Relaxed surfaces of ScCa15Se15BO48 (P1)

Miller indices refer to the conventional cell with roughly a = 12.7 Å, b = 13.5 Å, c = 8.1 Å, alpha = 90.3°, beta = 127.3°, gamma = 89.7°. A slab's termination, or an adsorbate's site, needn't be the most stable one. Unless it was free, the lattice is the bulk crystal's, which may come from another functional.

A (100) slab (1 B, 15 Ca, 48 O, 1 Sc and 15 Se atoms), relaxed in r2SCAN with the first 32 atoms held:
80
Lattice="8.1551 0 0 0.0945 13.482 0 0 0 24.1936" pbc="T T F"
Ca 2.922 5.871 10.327
Ca 7.125 4.004 10.373
Ca 7.099 11.013 10.362
Sc 2.984 12.729 10.365
O 3.152 3.524 10.642
O 7.234 6.478 10.634
O 3.189 10.498 10.608
O 7.447 13.247 10.621
B 0.208 0.677 10.665
O 1.437 0.365 11.3
Se 3.935 9.134 11.341
Se 3.904 2.236 11.424
Se 8.02 7.783 11.37
O 5.516 2.698 11.594
O 1.467 7.27 11.603
O 5.558 9.548 11.557
O 3.779 12.887 12.408
O 3.733 6.199 12.592
O 7.781 3.852 12.667
O 7.777 10.622 12.665
Se 5.311 5.607 12.818
Se 1.22 11.156 12.825
Se 5.395 12.36 12.75
Se 1.214 4.41 12.854
O 6.021 0.158 13.563
O 2.039 3.125 13.579
O 6.139 6.885 13.558
O 2.035 9.871 13.566
Ca 2.113 0.796 13.732
Ca 6.308 2.453 13.882
Ca 2.245 7.561 13.888
Ca 6.317 9.196 13.882
O 3.502 10.427 7.636
O 3.482 3.634 7.682
Se 5.004 4.328 7.732
Se 0.933 5.728 7.702
O 7.566 6.421 7.657
Se 1.063 12.447 7.724
O 7.748 13.227 7.69
Se 4.997 11.158 7.778
O 1.924 6.932 8.398
O 2.044 0.069 8.525
O 5.974 3.148 8.506
O 6.004 9.963 8.458
Ca 1.99 2.45 8.914
Ca 6.105 7.606 8.898
Ca 2.049 9.207 8.869
O 4.914 5.501 9.009
O 0.975 11.332 9.039
Ca 6.175 0.884 9.069
O 0.913 4.623 9.053
O 4.88 12.237 9.164
O 3.962 8.092 9.984
O 8.127 8.835 10.02
O 3.963 1.126 10.092
O 0.035 1.912 10.064
O 5.175 11.308 14.073
O 5.184 4.575 14.175
O 1.139 5.453 14.207
O 1.163 12.211 14.169
O 0.106 1.261 15.134
O 4.284 2.084 15.203
O 0.174 8.005 15.182
O 4.247 8.785 15.168
Ca 7.213 5.829 15.345
Ca 3.151 10.955 15.315
Ca 7.243 12.576 15.319
Ca 3.138 4.189 15.36
O 3.255 13.259 15.659
O 7.281 3.563 15.836
O 3.228 6.482 15.828
O 7.278 10.303 15.806
Se 4.14 0.921 16.475
Se 0.105 2.338 16.508
Se 4.212 7.691 16.524
Se 0.127 9.116 16.52
O 5.645 0.188 16.562
O 1.639 2.999 16.555
O 5.743 7.022 16.567
O 1.645 9.82 16.553

A (100) slab (1 B, 15 Ca, 48 O, 1 Sc and 15 Se atoms), relaxed in r2SCAN with the first 37 atoms held:
80
Lattice="8.1551 0 0 0.0945 13.482 0 0 0 24.3753" pbc="T T F"
O 7.857 1.241 10.164
O 3.856 2.137 10.19
O 7.9 7.996 10.195
O 3.829 8.85 10.174
Ca 2.721 4.201 10.535
Ca 6.79 5.862 10.519
Ca 2.748 10.974 10.478
Ca 6.844 12.63 10.512
O 2.981 13.299 10.724
O 6.996 3.561 10.84
O 2.946 6.529 10.832
O 6.98 10.313 10.844
Se 3.707 1.075 11.523
Se 7.782 2.249 11.56
Se 3.742 7.832 11.557
Se 7.807 9.021 11.568
O 5.291 0.517 11.782
O 1.231 2.754 11.786
O 5.345 7.32 11.777
O 1.247 9.568 11.769
O 3.491 3.904 12.834
O 7.581 6.166 12.813
O 3.542 10.65 12.772
O 7.744 12.956 12.827
Se 1.014 5.611 13.022
Se 1.147 12.327 13.025
Se 5.082 4.453 13.062
Se 5.097 11.25 13.079
O 1.833 6.904 13.744
O 1.986 0.055 13.81
O 5.877 3.164 13.824
O 5.929 9.977 13.812
Ca 2.005 2.453 14.096
Ca 6.126 7.6 14.091
Ca 2.065 9.22 14.053
Ca 6.168 0.855 14.227
O 1.03 11.322 14.402
O 7.384 3.678 7.827
O 3.301 6.422 7.828
O 7.392 10.417 7.831
Se 4.876 12.494 7.841
O 3.358 13.196 7.767
Se 0.755 4.362 7.881
Se 4.831 5.747 7.874
Se 0.771 11.08 7.858
O 5.775 0.202 8.564
O 1.741 3.153 8.577
O 5.821 6.952 8.571
O 1.756 9.871 8.552
Ca 1.773 0.867 8.993
Ca 5.904 2.491 9.039
Ca 5.911 9.231 9.047
Ca 1.834 7.602 9.057
O 4.794 4.658 9.231
O 0.711 5.446 9.242
O 4.799 11.391 9.185
O 0.757 12.175 9.212
O 0.938 4.576 14.388
O 4.939 5.541 14.371
O 4.887 12.289 14.43
O 0.05 1.85 15.306
O 3.938 8.215 15.38
O 8.148 8.755 15.394
O 3.989 1.09 15.549
Ca 2.916 5.834 15.533
Sc 2.922 12.724 15.528
Ca 7.139 3.987 15.616
Ca 7.113 11.012 15.61
B 0.18 0.592 15.922
O 7.363 13.224 15.884
O 3.037 3.511 15.985
O 7.108 6.416 15.979
O 3.093 10.636 16.019
O 1.407 0.161 16.441
Se 8.07 7.619 16.72
Se 3.98 9.323 16.723
Se 3.954 2.332 16.805
O 5.505 2.932 16.777
O 1.444 6.942 16.799
O 5.556 9.849 16.794
